Relaxed structures from a DFT study of Cl at the Σ13 (431)[-111] symmetric tilt grain boundary in fcc Cu

They can include metastable forms and reference structures, such as a clean host or a free molecule. Learned potentials proposed many of the starting structures, and made any amorphous part.

A periodic cell (ClCu203), relaxed in r2SCAN with the first 30 atoms held:
204
Lattice="8.2576 5.2632 0 -2.0644 10.5264 0 0 0 24.3957" pbc="T T T"
Cu -0.011 1.46 0
Cu 4.099 2.841 0
Cu 1.796 4.2 0
Cu 4.048 5.269 0
Cu 2.053 6.723 0
Cu -0.03 8.105 0
Cu 6.164 8.105 0
Cu 3.86 9.463 0
Cu -0.081 10.531 0
Cu 6.112 10.532 0
Cu 4.118 11.986 0
Cu 5.925 14.727 0
Cu 0.014 5.767 1.167
Cu 6.208 5.767 1.167
Cu 2.079 11.029 1.167
Cu 2.089 2.034 1.319
Cu 4.154 7.297 1.319
Cu 6.218 12.56 1.319
Cu -0.046 3.351 1.593
Cu 2.018 8.614 1.593
Cu 4.084 13.877 1.593
Cu -0.046 3.351 22.803
Cu 2.018 8.614 22.803
Cu 4.084 13.877 22.803
Cu 2.089 2.034 23.076
Cu 4.154 7.297 23.076
Cu 6.218 12.56 23.076
Cu 0.014 5.767 23.229
Cu 6.208 5.767 23.229
Cu 2.079 11.029 23.229
Cu 4.132 4.706 2.209
Cu 0.002 9.966 2.209
Cu 6.193 9.961 2.207
Cu 0.052 0.899 2.385
Cu 2.116 6.167 2.388
Cu 4.18 11.426 2.388
Cu 0.014 7.602 2.748
Cu 2.078 12.867 2.745
Cu 6.206 7.597 2.753
Cu 2.032 3.762 3.059
Cu 4.096 9.021 3.067
Cu 6.16 14.284 3.063
Cu 0.017 5.149 3.509
Cu 6.212 5.151 3.508
Cu 2.082 10.414 3.508
Cu 2.087 1.34 3.792
Cu 4.151 6.604 3.799
Cu 6.216 11.861 3.793
Cu 0.002 2.73 4.122
Cu 2.068 7.995 4.13
Cu 4.132 13.257 4.125
Cu 4.122 4.141 4.552
Cu -0.008 9.398 4.557
Cu 6.182 9.392 4.555
Cu 0.018 0.306 4.846
Cu 2.08 5.572 4.851
Cu 4.144 10.832 4.851
Cu 0.016 6.984 5.203
Cu 6.206 6.982 5.217
Cu 2.079 12.253 5.2
Cu 2.059 3.141 5.543
Cu 4.121 8.401 5.561
Cu 6.188 13.659 5.552
Cu -0.002 4.538 5.923
Cu 6.198 4.546 5.92
Cu 2.067 9.81 5.927
Cu 0.009 11.248 6.242
Cu 6.199 11.233 6.242
Cu 4.137 5.985 6.253
Cu 0.011 2.124 6.602
Cu 2.078 7.391 6.613
Cu 4.142 12.649 6.609
Cu 4.129 3.548 6.959
Cu -0.001 8.8 6.971
Cu 6.18 8.792 6.978
Cu 2.054 4.962 7.308
Cu 4.122 10.22 7.322
Cu 6.194 15.482 7.3
Cu 0.017 6.382 7.619
Cu 2.084 11.658 7.621
Cu 6.209 6.378 7.653
Cu 2.072 2.546 8.006
Cu 4.128 7.795 8.047
Cu 6.209 13.037 8.016
Cu -0.028 3.919 8.369
Cu 2.053 9.191 8.381
Cu 4.135 14.444 8.366
Cu 4.101 5.376 8.673
Cu -0.003 10.645 8.657
Cu 6.184 10.631 8.667
Cu 0.022 1.491 9.095
Cu 2.086 6.776 9.102
Cu 4.185 12.034 9.108
Cu 4.16 2.944 9.402
Cu 0.002 8.191 9.428
Cu 6.173 8.168 9.457
Cu 6.186 14.844 9.729
Cu 1.996 4.375 9.762
Cu 4.086 9.622 9.789
Cu 6.12 5.739 9.997
Cu -0.005 5.833 9.982
Cu 2.098 11.085 9.974
Cu 2.172 1.954 10.444
Cu 4.125 7.187 10.576
Cu 6.236 12.459 10.571
Cu -0.017 3.279 10.818
Cu 2.031 8.506 10.87
Cu 4.092 13.764 10.874
Cu 4.02 4.736 11.028
Cu 0.006 10.039 11.012
Cu 6.162 10.067 11.02
Cu 0.7 1.278 12.19
Cu 2.023 3.726 12.198
Cu 0.061 5.253 12.203
Cl 6.803 5.683 12.2
Cu 2.317 6.306 12.175
Cu 0.044 7.677 12.189
Cu 6.167 7.893 12.192
Cu 4.09 9.106 12.198
Cu 2.13 10.544 12.203
Cu 4.391 11.631 12.174
Cu 2.097 12.967 12.188
Cu 6.266 14.287 12.199
Cu 4.011 4.729 13.367
Cu 0.001 10.035 13.386
Cu 6.154 10.061 13.377
Cu 2.023 8.495 13.519
Cu 4.087 13.752 13.515
Cu -0.02 3.274 13.577
Cu 4.115 7.179 13.81
Cu 6.227 12.452 13.815
Cu 2.168 1.95 13.946
Cu 6.109 5.733 14.395
Cu -0.017 5.829 14.42
Cu 2.088 11.08 14.43
Cu 1.988 4.372 14.634
Cu 4.076 9.615 14.606
Cu 6.176 14.837 14.668
Cu 6.165 8.164 14.937
Cu 4.155 2.94 14.993
Cu -0.006 8.188 14.969
Cu 0.015 1.485 15.296
Cu 2.078 6.773 15.294
Cu 4.178 12.029 15.288
Cu 4.092 5.374 15.72
Cu -0.013 10.64 15.739
Cu 6.175 10.626 15.729
Cu -0.035 3.913 16.027
Cu 2.044 9.185 16.016
Cu 4.127 14.44 16.028
Cu 4.122 7.791 16.346
Cu 2.066 2.541 16.386
Cu 6.201 13.033 16.379
Cu 6.204 6.375 16.738
Cu 0.009 6.378 16.778
Cu 2.076 11.653 16.777
Cu 2.049 4.957 17.089
Cu 4.114 10.215 17.072
Cu 6.187 15.477 17.095
Cu 4.122 3.545 17.437
Cu -0.008 8.797 17.427
Cu 6.173 8.788 17.419
Cu 0.006 2.119 17.791
Cu 2.073 7.387 17.782
Cu 4.135 12.647 17.785
Cu 4.133 5.982 18.141
Cu 0.003 11.244 18.154
Cu 6.193 11.23 18.152
Cu -0.007 4.534 18.473
Cu 6.194 4.543 18.475
Cu 2.062 9.807 18.471
Cu 4.116 8.399 18.836
Cu 6.183 13.655 18.844
Cu 2.054 3.136 18.852
Cu 0.012 6.98 19.192
Cu 6.205 6.978 19.177
Cu 2.075 12.25 19.196
Cu 0.014 0.303 19.549
Cu 2.078 5.569 19.545
Cu 4.14 10.831 19.543
Cu 4.119 4.14 19.843
Cu -0.011 9.395 19.841
Cu 6.179 9.391 19.841
Cu 0 2.726 20.274
Cu 2.065 7.993 20.268
Cu 4.129 13.255 20.27
Cu 2.083 1.334 20.604
Cu 4.15 6.601 20.597
Cu 6.213 11.858 20.601
Cu 0.016 5.146 20.887
Cu 6.211 5.149 20.888
Cu 2.079 10.412 20.888
Cu 2.03 3.759 21.336
Cu 4.094 9.022 21.331
Cu 6.159 14.281 21.332
Cu 0.012 7.597 21.646
Cu 6.205 7.597 21.642
Cu 2.075 12.865 21.649
Cu 0.051 0.896 22.012
Cu 2.116 6.163 22.009
Cu 4.179 11.426 22.008
Cu 4.13 4.703 22.187
Cu 0 9.959 22.189
Cu 6.194 9.962 22.187

A periodic cell (ClCu203), relaxed in r2SCAN with the first 30 atoms held:
204
Lattice="8.2576 5.2632 0 -2.0644 10.5264 0 0 0 24.3957" pbc="T T T"
Cu -0.011 1.46 0
Cu 4.099 2.841 0
Cu 1.796 4.2 0
Cu 4.048 5.269 0
Cu 2.053 6.723 0
Cu -0.03 8.105 0
Cu 6.164 8.105 0
Cu 3.86 9.463 0
Cu -0.081 10.531 0
Cu 6.112 10.532 0
Cu 4.118 11.986 0
Cu 5.925 14.727 0
Cu 0.014 5.767 1.167
Cu 6.208 5.767 1.167
Cu 2.079 11.029 1.167
Cu 2.089 2.034 1.319
Cu 4.154 7.297 1.319
Cu 6.218 12.56 1.319
Cu -0.046 3.351 1.593
Cu 2.018 8.614 1.593
Cu 4.084 13.877 1.593
Cu -0.046 3.351 22.803
Cu 2.018 8.614 22.803
Cu 4.084 13.877 22.803
Cu 2.089 2.034 23.076
Cu 4.154 7.297 23.076
Cu 6.218 12.56 23.076
Cu 0.014 5.767 23.229
Cu 6.208 5.767 23.229
Cu 2.079 11.029 23.229
Cu 4.132 4.703 2.208
Cu 0.001 9.966 2.208
Cu 6.196 9.966 2.209
Cu 0.052 0.904 2.386
Cu 2.116 6.164 2.387
Cu 4.18 11.425 2.384
Cu 0.013 7.602 2.746
Cu 6.207 7.602 2.747
Cu 2.077 12.864 2.741
Cu 2.032 3.76 3.063
Cu 4.096 9.02 3.061
Cu 6.162 14.287 3.062
Cu 0.02 5.152 3.51
Cu 6.213 5.15 3.506
Cu 2.081 10.411 3.504
Cu 2.084 1.341 3.793
Cu 4.15 6.6 3.792
Cu 6.216 11.866 3.793
Cu 0.003 2.735 4.129
Cu 2.066 7.993 4.125
Cu 4.132 13.26 4.114
Cu 4.118 4.132 4.551
Cu -0.009 9.401 4.554
Cu 6.186 9.4 4.555
Cu 0.016 0.311 4.85
Cu 4.144 10.831 4.843
Cu 2.082 5.57 4.856
Cu 0.015 6.989 5.203
Cu 6.209 6.987 5.199
Cu 2.076 12.25 5.191
Cu 4.125 8.395 5.548
Cu 2.058 3.14 5.559
Cu 6.191 13.669 5.55
Cu 0.003 4.548 5.928
Cu 6.195 4.546 5.915
Cu 2.066 9.803 5.915
Cu 4.138 5.973 6.244
Cu 0.005 11.247 6.244
Cu 6.201 11.246 6.246
Cu 0.016 2.13 6.614
Cu 2.08 7.384 6.612
Cu 4.139 12.657 6.574
Cu 4.121 3.538 6.971
Cu -0.003 8.803 6.969
Cu 6.192 8.8 6.967
Cu 2.06 4.957 7.325
Cu 4.124 10.21 7.296
Cu 6.188 15.489 7.31
Cu 0.022 6.39 7.623
Cu 6.217 6.383 7.617
Cu 2.075 11.648 7.599
Cu 2.07 2.531 8.043
Cu 4.137 7.775 8.017
Cu 6.199 13.063 8.023
Cu -0.01 3.928 8.379
Cu 2.052 9.176 8.363
Cu 4.121 14.456 8.354
Cu 4.122 5.374 8.67
Cu -0.018 10.638 8.66
Cu 6.181 10.637 8.667
Cu 4.141 12.036 9.015
Cu 0.051 1.512 9.116
Cu 2.114 6.77 9.127
Cu 4.117 2.917 9.432
Cu 0.011 8.194 9.431
Cu 6.194 8.169 9.409
Cu 4.099 9.59 9.742
Cu 2.023 4.357 9.786
Cu 6.168 14.9 9.781
Cu 2.056 11.056 9.941
Cu 0.015 5.821 9.979
Cu 6.208 5.817 9.977
Cu 6.277 12.47 10.493
Cu 2.13 1.916 10.605
Cu 4.19 7.188 10.578
Cu 4.102 13.85 10.777
Cu -0.004 3.232 10.869
Cu 2.063 8.54 10.865
Cu 4.103 4.783 11.026
Cu -0.011 10.034 11.022
Cu 6.234 9.954 11.001
Cu 0.263 1.085 12.177
Cu 2.052 3.843 12.197
Cu 0.075 5.275 12.203
Cu 6.259 5.27 12.202
Cu 2.335 6.363 12.172
Cu 0.037 7.703 12.188
Cu 6.228 7.689 12.187
Cu 4.133 9.04 12.196
Cu 2.085 10.577 12.201
Cl 4.597 11.811 12.201
Cu 2.023 13.033 12.192
Cu 6.234 14.394 12.199
Cu 4.096 4.777 13.371
Cu 6.232 9.943 13.396
Cu -0.013 10.025 13.377
Cu -0.008 3.218 13.519
Cu 2.059 8.527 13.523
Cu 4.098 13.846 13.62
Cu 2.126 1.906 13.78
Cu 4.186 7.18 13.804
Cu 6.281 12.465 13.899
Cu 0.009 5.812 14.425
Cu 6.203 5.809 14.425
Cu 2.052 11.05 14.459
Cu 2.015 4.346 14.609
Cu 4.093 9.582 14.648
Cu 6.165 14.892 14.618
Cu 4.113 2.91 14.963
Cu 0.011 8.186 14.967
Cu 6.189 8.16 14.986
Cu 0.047 1.505 15.279
Cu 2.112 6.761 15.265
Cu 4.139 12.03 15.378
Cu 4.117 5.366 15.726
Cu -0.021 10.632 15.738
Cu 6.173 10.629 15.728
Cu -0.015 3.92 16.018
Cu 2.05 9.168 16.031
Cu 4.117 14.449 16.044
Cu 2.067 2.523 16.352
Cu 4.132 7.768 16.375
Cu 6.198 13.056 16.37
Cu 0.019 6.383 16.775
Cu 6.214 6.378 16.78
Cu 2.072 11.644 16.796
Cu 2.055 4.95 17.07
Cu 4.118 10.204 17.096
Cu 6.184 15.482 17.088
Cu 4.117 3.533 17.426
Cu -0.007 8.798 17.429
Cu 6.187 8.795 17.431
Cu 0.013 2.124 17.782
Cu 2.077 7.378 17.783
Cu 4.139 12.652 17.82
Cu 6.198 11.242 18.149
Cu 4.135 5.968 18.151
Cu 0.004 11.242 18.152
Cu 0 4.542 18.47
Cu 6.192 4.541 18.482
Cu 2.063 9.798 18.481
Cu 2.056 3.134 18.838
Cu 4.121 8.39 18.846
Cu 6.188 13.663 18.847
Cu 0.014 6.984 19.193
Cu 6.206 6.982 19.195
Cu 2.075 12.246 19.203
Cu 0.015 0.308 19.547
Cu 2.08 5.566 19.54
Cu 4.144 10.827 19.552
Cu 4.116 4.129 19.846
Cu -0.011 9.398 19.844
Cu 6.184 9.397 19.842
Cu 0.002 2.729 20.267
Cu 2.065 7.988 20.271
Cu 4.133 13.255 20.282
Cu 2.085 1.336 20.603
Cu 4.149 6.596 20.602
Cu 6.215 11.862 20.602
Cu 0.02 5.149 20.886
Cu 6.212 5.148 20.89
Cu 2.082 10.409 20.891
Cu 2.03 3.758 21.332
Cu 4.096 9.018 21.334
Cu 6.162 14.286 21.334
Cu 0.012 7.6 21.649
Cu 6.206 7.598 21.647
Cu 2.077 12.861 21.652
Cu 0.052 0.901 22.011
Cu 2.116 6.16 22.01
Cu 4.182 11.421 22.014
Cu 4.13 4.7 22.189
Cu 0 9.964 22.189
Cu 6.197 9.962 22.188

A periodic cell (ClCu203), relaxed in r2SCAN with the first 30 atoms held:
204
Lattice="8.2576 5.2632 0 -2.0644 10.5264 0 0 0 24.3957" pbc="T T T"
Cu -0.011 1.46 0
Cu 4.099 2.841 0
Cu 1.796 4.2 0
Cu 4.048 5.269 0
Cu 2.053 6.723 0
Cu -0.03 8.105 0
Cu 6.164 8.105 0
Cu 3.86 9.463 0
Cu -0.081 10.531 0
Cu 6.112 10.532 0
Cu 4.118 11.986 0
Cu 5.925 14.727 0
Cu 0.014 5.767 1.167
Cu 6.208 5.767 1.167
Cu 2.079 11.029 1.167
Cu 2.089 2.034 1.319
Cu 4.154 7.297 1.319
Cu 6.218 12.56 1.319
Cu -0.046 3.351 1.593
Cu 2.018 8.614 1.593
Cu 4.084 13.877 1.593
Cu -0.046 3.351 22.803
Cu 2.018 8.614 22.803
Cu 4.084 13.877 22.803
Cu 2.089 2.034 23.076
Cu 4.154 7.297 23.076
Cu 6.218 12.56 23.076
Cu 0.014 5.767 23.229
Cu 6.208 5.767 23.229
Cu 2.079 11.029 23.229
Cu 4.127 4.697 2.205
Cu -0.002 9.959 2.206
Cu 6.191 9.959 2.206
Cu 0.049 0.893 2.381
Cu 2.113 6.163 2.385
Cu 4.177 11.421 2.384
Cu 0.009 7.597 2.745
Cu 6.202 7.596 2.742
Cu 2.075 12.861 2.745
Cu 2.027 3.759 3.052
Cu 4.091 9.017 3.066
Cu 6.156 14.278 3.06
Cu 0.013 5.143 3.501
Cu 6.203 5.141 3.504
Cu 2.077 10.409 3.509
Cu 2.079 1.331 3.791
Cu 4.143 6.596 3.792
Cu 6.206 11.855 3.793
Cu -0.006 2.722 4.114
Cu 2.06 7.99 4.126
Cu 4.125 13.247 4.122
Cu 4.111 4.13 4.551
Cu -0.016 9.391 4.553
Cu 6.171 9.385 4.551
Cu 0.004 0.293 4.841
Cu 2.072 5.568 4.848
Cu 4.134 10.823 4.856
Cu 0.004 6.975 5.192
Cu 6.194 6.975 5.192
Cu 2.071 12.243 5.202
Cu 2.05 3.138 5.526
Cu 4.11 8.389 5.558
Cu 6.175 13.646 5.55
Cu -0.013 4.534 5.906
Cu 6.181 4.526 5.914
Cu 2.056 9.797 5.927
Cu 4.12 5.971 6.248
Cu -0.005 11.236 6.238
Cu 6.188 11.223 6.244
Cu 0.001 2.118 6.578
Cu 2.063 7.38 6.614
Cu 4.128 12.631 6.612
Cu 4.112 3.529 6.963
Cu -0.022 8.774 6.955
Cu 6.17 8.789 6.967
Cu 2.041 4.947 7.307
Cu 4.107 10.202 7.326
Cu 6.17 15.456 7.301
Cu 0.001 6.369 7.61
Cu 6.179 6.37 7.599
Cu 2.06 11.643 7.629
Cu 2.064 2.531 7.988
Cu 4.111 7.777 8.047
Cu 6.18 13.018 8.029
Cu -0.024 3.917 8.348
Cu 2.033 9.177 8.384
Cu 4.104 14.425 8.364
Cu -0.022 10.593 8.631
Cu 4.094 5.353 8.671
Cu 6.16 10.621 8.676
Cu -0.017 1.496 8.987
Cu 2.091 6.767 9.106
Cu 4.152 12.015 9.122
Cu 4.107 2.906 9.412
Cu -0.02 8.146 9.408
Cu 6.151 8.17 9.422
Cu 2.013 4.386 9.771
Cu 4.065 9.595 9.799
Cu 6.129 14.821 9.755
Cu 6.182 5.784 9.937
Cu -0.015 5.795 9.966
Cu 2.062 11.063 9.969
Cu 4.191 7.139 10.614
Cu 6.238 12.434 10.612
Cu -0.133 3.338 10.819
Cu 2.056 8.46 10.877
Cu 4.085 13.733 10.88
Cu 4.095 4.708 11.02
Cu 0.043 9.9 11.012
Cu 6.138 10.027 11.035
Cl 1.439 1.656 11.121
Cu 2.095 3.829 12.226
Cu 0.072 5.287 12.198
Cu 6.192 5.263 12.16
Cu 2.341 6.314 12.194
Cu 0.032 7.694 12.231
Cu 4.164 9.034 12.203
Cu 2.222 10.492 12.188
Cu 6.193 14.335 12.193
Cu 6.235 7.694 12.277
Cu 4.424 11.601 12.27
Cu 2.178 12.946 12.353
Cu 0.037 0.949 12.961
Cu 4.108 4.763 13.376
Cu 0.052 10.006 13.394
Cu 6.184 10.041 13.375
Cu 2.061 8.475 13.525
Cu -0.016 3.338 13.622
Cu 4.163 13.806 13.567
Cu 4.177 7.17 13.824
Cu 6.274 12.45 13.816
Cu 2.143 1.965 13.973
Cu 0.029 5.835 14.425
Cu 6.224 5.824 14.405
Cu 2.097 11.109 14.397
Cu 2.044 4.387 14.64
Cu 4.095 9.631 14.595
Cu 6.201 14.875 14.643
Cu 4.166 2.952 14.995
Cu 0.02 8.186 14.988
Cu 6.189 8.198 14.979
Cu 2.119 6.784 15.308
Cu 4.196 12.041 15.281
Cu 0.042 1.54 15.372
Cu 4.149 5.392 15.729
Cu 6.202 10.642 15.727
Cu 0.011 10.654 15.739
Cu 2.069 9.209 16.009
Cu 4.145 14.468 16.037
Cu 0.005 3.955 16.063
Cu 2.091 2.561 16.413
Cu 4.146 7.808 16.357
Cu 6.215 13.061 16.365
Cu 0.033 6.396 16.787
Cu 6.22 6.393 16.786
Cu 2.101 11.665 16.77
Cu 2.083 4.98 17.097
Cu 4.138 10.23 17.071
Cu 6.203 15.487 17.105
Cu 4.143 3.556 17.437
Cu 0.009 8.813 17.427
Cu 6.198 8.807 17.431
Cu 0.022 2.138 17.817
Cu 2.092 7.409 17.788
Cu 4.157 12.659 17.785
Cu 6.213 11.249 18.148
Cu 4.15 5.996 18.155
Cu 0.021 11.257 18.153
Cu 0.016 4.556 18.492
Cu 6.207 4.55 18.485
Cu 2.08 9.822 18.47
Cu 4.134 8.412 18.841
Cu 6.199 13.665 18.849
Cu 2.072 3.154 18.866
Cu 0.025 6.997 19.196
Cu 6.217 6.993 19.204
Cu 2.09 12.26 19.194
Cu 4.155 10.841 19.541
Cu 0.027 0.312 19.556
Cu 2.092 5.585 19.551
Cu 4.13 4.147 19.847
Cu 0.002 9.408 19.84
Cu 6.194 9.405 19.843
Cu 0.011 2.737 20.285
Cu 2.075 8.005 20.269
Cu 4.139 13.261 20.273
Cu 2.094 1.346 20.603
Cu 4.157 6.611 20.603
Cu 6.221 11.867 20.601
Cu 0.027 5.16 20.892
Cu 6.219 5.155 20.892
Cu 2.092 10.422 20.886
Cu 2.038 3.77 21.348
Cu 4.101 9.029 21.334
Cu 6.167 14.288 21.338
Cu 0.017 7.606 21.649
Cu 6.209 7.606 21.654
Cu 2.081 12.871 21.652
Cu 0.056 0.9 22.016
Cu 2.12 6.171 22.012
Cu 4.184 11.43 22.01
Cu 4.137 4.711 22.188
Cu 0.01 9.971 22.185
Cu 6.199 9.97 22.186

A periodic cell (ClCu203), relaxed in r2SCAN with the first 30 atoms held:
204
Lattice="8.2576 5.2632 0 -2.0644 10.5264 0 0 0 24.3957" pbc="T T T"
Cu -0.011 1.46 0
Cu 4.099 2.841 0
Cu 1.796 4.2 0
Cu 4.048 5.269 0
Cu 2.053 6.723 0
Cu -0.03 8.105 0
Cu 6.164 8.105 0
Cu 3.86 9.463 0
Cu -0.081 10.531 0
Cu 6.112 10.532 0
Cu 4.118 11.986 0
Cu 5.925 14.727 0
Cu 0.014 5.767 1.167
Cu 6.208 5.767 1.167
Cu 2.079 11.029 1.167
Cu 2.089 2.034 1.319
Cu 4.154 7.297 1.319
Cu 6.218 12.56 1.319
Cu -0.046 3.351 1.593
Cu 2.018 8.614 1.593
Cu 4.084 13.877 1.593
Cu -0.046 3.351 22.803
Cu 2.018 8.614 22.803
Cu 4.084 13.877 22.803
Cu 2.089 2.034 23.076
Cu 4.154 7.297 23.076
Cu 6.218 12.56 23.076
Cu 0.014 5.767 23.229
Cu 6.208 5.767 23.229
Cu 2.079 11.029 23.229
Cu 4.129 4.697 2.208
Cu 0 9.96 2.203
Cu 6.195 9.96 2.208
Cu 0.051 0.898 2.385
Cu 2.116 6.155 2.381
Cu 4.18 11.42 2.381
Cu 0.013 7.597 2.742
Cu 6.207 7.598 2.746
Cu 2.077 12.859 2.74
Cu 2.032 3.751 3.065
Cu 4.095 9.015 3.061
Cu 6.16 14.283 3.055
Cu 0.018 5.142 3.505
Cu 6.21 5.145 3.499
Cu 2.082 10.403 3.499
Cu 2.082 1.33 3.789
Cu 4.149 6.592 3.793
Cu 6.215 11.858 3.792
Cu 0.002 2.724 4.127
Cu 2.067 7.979 4.119
Cu 4.132 13.252 4.116
Cu -0.01 9.388 4.542
Cu 4.117 4.12 4.553
Cu 6.182 9.392 4.556
Cu 0.013 0.297 4.848
Cu 2.08 5.555 4.85
Cu 4.147 10.824 4.841
Cu 0.013 6.975 5.195
Cu 6.208 6.977 5.197
Cu 2.074 12.236 5.185
Cu 6.192 13.658 5.544
Cu 2.058 3.121 5.559
Cu 4.124 8.383 5.55
Cu 0.001 4.529 5.918
Cu 6.194 4.541 5.902
Cu 2.068 9.785 5.9
Cu 4.136 5.958 6.246
Cu 0 11.222 6.236
Cu 6.199 11.237 6.252
Cu 0.014 2.106 6.611
Cu 2.08 7.362 6.599
Cu 4.145 12.652 6.58
Cu 4.124 3.518 6.967
Cu -0.003 8.785 6.951
Cu 6.19 8.791 6.967
Cu 2.058 4.933 7.317
Cu 4.125 10.186 7.296
Cu 6.179 15.469 7.318
Cu 0.018 6.37 7.605
Cu 6.215 6.383 7.613
Cu 2.066 11.623 7.581
Cu 2.06 2.488 8.038
Cu 4.139 7.754 8.027
Cu 6.202 13.061 8.041
Cu 6.18 3.945 8.343
Cu 2.057 9.14 8.34
Cu -0.012 3.892 8.359
Cu 4.126 5.346 8.678
Cu -0.037 10.609 8.653
Cu 6.184 10.634 8.68
Cu 4.123 11.996 8.962
Cu 0.041 1.498 9.138
Cu 2.12 6.741 9.105
Cu 4.093 2.908 9.394
Cu 0.026 8.17 9.396
Cu 6.181 8.193 9.417
Cu 2.02 4.303 9.768
Cu 4.075 9.566 9.758
Cu 6.133 14.903 9.801
Cu 0.044 5.76 9.939
Cu 2.01 10.989 9.899
Cu 6.177 5.847 9.964
Cu 4.164 7.163 10.613
Cu 6.453 12.424 10.612
Cu 2.16 1.888 10.65
Cu -0.021 3.236 10.87
Cu 2.039 8.472 10.876
Cu 4.049 4.765 11.026
Cu -0.056 9.974 11.018
Cu 6.167 9.977 11.029
Cl 4.207 12.869 11.143
Cu 0.219 1.058 12.118
Cu 6.238 5.183 12.143
Cu 2.033 3.844 12.196
Cu 0.026 5.297 12.177
Cu 6.203 7.652 12.184
Cu 4.115 9.072 12.191
Cu 2.024 10.533 12.155
Cu 2.307 6.358 12.323
Cu 0.052 7.718 12.306
Cu 6.232 14.365 12.262
Cu 1.984 12.982 12.425
Cu 4.16 11.429 13.001
Cu 4.106 4.8 13.371
Cu 6.194 10.007 13.38
Cu -0.038 10.059 13.385
Cu -0.045 3.231 13.502
Cu 2.062 8.553 13.553
Cu 4.127 13.871 13.723
Cu 2.054 1.927 13.826
Cu 4.187 7.204 13.828
Cu 6.271 12.464 13.905
Cu 0.027 5.835 14.405
Cu 6.217 5.83 14.372
Cu 2.06 11.098 14.413
Cu 2.017 4.372 14.601
Cu 4.103 9.61 14.655
Cu 6.173 14.907 14.66
Cu 4.103 2.946 14.997
Cu 0.022 8.214 14.985
Cu 6.196 8.182 14.976
Cu 0.036 1.524 15.298
Cu 2.119 6.784 15.269
Cu 4.156 12.055 15.395
Cu 4.13 5.389 15.726
Cu 6.193 10.648 15.733
Cu -0.002 10.658 15.74
Cu -0.013 3.941 16.006
Cu 2.062 9.207 16.039
Cu 6.186 3.967 16.091
Cu 2.063 2.548 16.363
Cu 4.137 7.801 16.367
Cu 6.208 13.08 16.396
Cu 0.025 6.401 16.765
Cu 6.218 6.398 16.765
Cu 2.074 11.658 16.794
Cu 2.064 4.969 17.068
Cu 4.127 10.222 17.113
Cu 6.199 15.506 17.105
Cu 4.12 3.548 17.44
Cu 0.001 8.816 17.436
Cu 6.189 8.812 17.424
Cu 0.014 2.144 17.787
Cu 2.082 7.395 17.781
Cu 4.142 12.666 17.825
Cu 4.142 5.99 18.147
Cu 0.01 11.261 18.16
Cu 6.205 11.258 18.15
Cu 0.007 4.556 18.465
Cu 6.2 4.561 18.499
Cu 2.067 9.812 18.487
Cu 2.06 3.15 18.846
Cu 4.125 8.402 18.851
Cu 6.192 13.679 18.862
Cu 0.019 6.995 19.192
Cu 6.212 6.997 19.19
Cu 2.08 12.257 19.209
Cu 2.085 5.578 19.539
Cu 0.02 0.323 19.555
Cu 4.148 10.838 19.559
Cu 4.122 4.144 19.847
Cu -0.007 9.408 19.846
Cu 6.19 9.409 19.837
Cu 0.005 2.741 20.271
Cu 2.069 7.996 20.273
Cu 4.135 13.265 20.288
Cu 2.088 1.347 20.607
Cu 4.153 6.605 20.602
Cu 6.217 11.872 20.602
Cu 0.024 5.158 20.883
Cu 6.216 5.161 20.894
Cu 2.084 10.416 20.893
Cu 2.033 3.766 21.336
Cu 4.099 9.025 21.337
Cu 6.162 14.296 21.346
Cu 6.207 7.606 21.647
Cu 0.013 7.606 21.65
Cu 2.077 12.869 21.656
Cu 0.053 0.908 22.014
Cu 2.117 6.167 22.009
Cu 4.183 11.425 22.017
Cu 4.133 4.707 22.189
Cu 0.004 9.971 22.189
Cu 6.202 9.97 22.184
